Relaxed structures from a DFT study of gaseous GeH3(OiPr); name: isopropoxygermane

They can include metastable forms and fragments. An ion may have rearranged or come apart. Learned potentials proposed many of the starting structures.

The neutral form of GeH3(OiPr) (3 C, 1 Ge, 10 H and 1 O atoms, singlet), relaxed in ωB97X-D3(BJ):
15
pbc="F F F"
Ge -0.656 -1.869 -1.184
H -0.941 -3.308 -0.74
H -1.926 -1.159 -1.694
H 0.432 -1.841 -2.273
C 0.855 1.035 -0.587
C -0.17 0.392 0.344
C 0.041 0.794 1.797
O -0.099 -1.032 0.283
H 0.671 0.763 -1.639
H 1.87 0.7 -0.319
H 0.816 2.133 -0.514
H -1.183 0.718 0.031
H -0.707 0.308 2.441
H -0.044 1.886 1.919
H 1.042 0.48 2.134

The cation of GeH3(OiPr) (3 C, 1 Ge, 10 H and 1 O atoms, charge +1, doublet), relaxed in ωB97X-D3(BJ):
15
pbc="F F F"
Ge -0.884 -0.734 -1.955
H -1.855 -1.289 -0.918
H -1.481 0.089 -3.081
H 0.295 -1.636 -2.297
C 1.029 -0.815 0.671
C 0.59 0.566 0.243
C -0.473 1.229 1.253
O -0.029 0.671 -0.967
H 1.537 -0.753 1.644
H 0.174 -1.501 0.78
H 1.741 -1.234 -0.056
H 1.399 1.328 0.244
H -1.348 0.569 1.316
H 0.057 1.279 2.215
H -0.752 2.232 0.909

The anion of GeH3(OiPr) (3 C, 1 Ge, 10 H and 1 O atoms, charge -1, doublet), relaxed in ωB97X-D3(BJ):
15
pbc="F F F"
Ge -0.732 -1.773 -1.505
H -0.502 -3.212 -0.929
H -2.168 -1.331 -1.026
H -1.162 -2.23 -3.055
C 1.247 1.18 -0.31
C 0.049 0.404 0.258
C -0.148 0.717 1.748
O 0.203 -0.966 0.085
H 1.358 0.949 -1.381
H 2.172 0.865 0.203
H 1.13 2.274 -0.192
H -0.861 0.773 -0.274
H -1.027 0.173 2.129
H -0.293 1.798 1.929
H 0.734 0.379 2.32

The neutral form of GeH2(OiPr) (3 C, 1 Ge, 9 H and 1 O atoms, doublet), relaxed in ωB97X-D3(BJ):
14
pbc="F F F"
Ge 1.314 1.331 1.676
H 2.606 1.205 0.815
H 1.066 2.784 2.145
C -0.246 -1.438 0.428
C 0.011 -0.123 -0.301
C -1 0.133 -1.411
O -0.067 0.976 0.61
H -1.241 -1.42 0.9
H -0.202 -2.289 -0.27
H 0.506 -1.604 1.217
H 1.026 -0.153 -0.745
H -2.017 0.178 -0.991
H -0.789 1.091 -1.909
H -0.965 -0.671 -2.163

The cation of GeH2(OiPr) (3 C, 1 Ge, 9 H and 1 O atoms, charge +1, singlet), relaxed in ωB97X-D3(BJ):
14
pbc="F F F"
Ge 1.129 -1.375 1.531
H 0.979 -2.015 2.897
H 2.186 -1.72 0.496
C 0.806 0.493 -0.962
C -0.283 0.66 0.076
C -1.677 0.326 -0.416
O -0.034 -0.191 1.264
H 0.625 1.192 -1.792
H 0.807 -0.524 -1.391
H 1.805 0.727 -0.557
H -0.259 1.675 0.501
H -1.956 1.028 -1.217
H -2.412 0.42 0.395
H -1.718 -0.696 -0.826

The anion of GeH2(OiPr) (3 C, 1 Ge, 9 H and 1 O atoms, charge -1, singlet), relaxed in ωB97X-D3(BJ):
14
pbc="F F F"
Ge 0.329 2.542 0.943
H -0.172 1.823 2.316
H -1.184 2.557 0.34
C -0.793 -0.211 -1.169
C 0.077 -0.179 0.093
C 0.944 -1.439 0.198
O 0.904 0.947 0.102
H -1.48 -1.077 -1.174
H -0.149 -0.266 -2.065
H -1.388 0.713 -1.225
H -0.605 -0.162 0.973
H 0.333 -2.36 0.2
H 1.54 -1.407 1.124
H 1.644 -1.482 -0.655
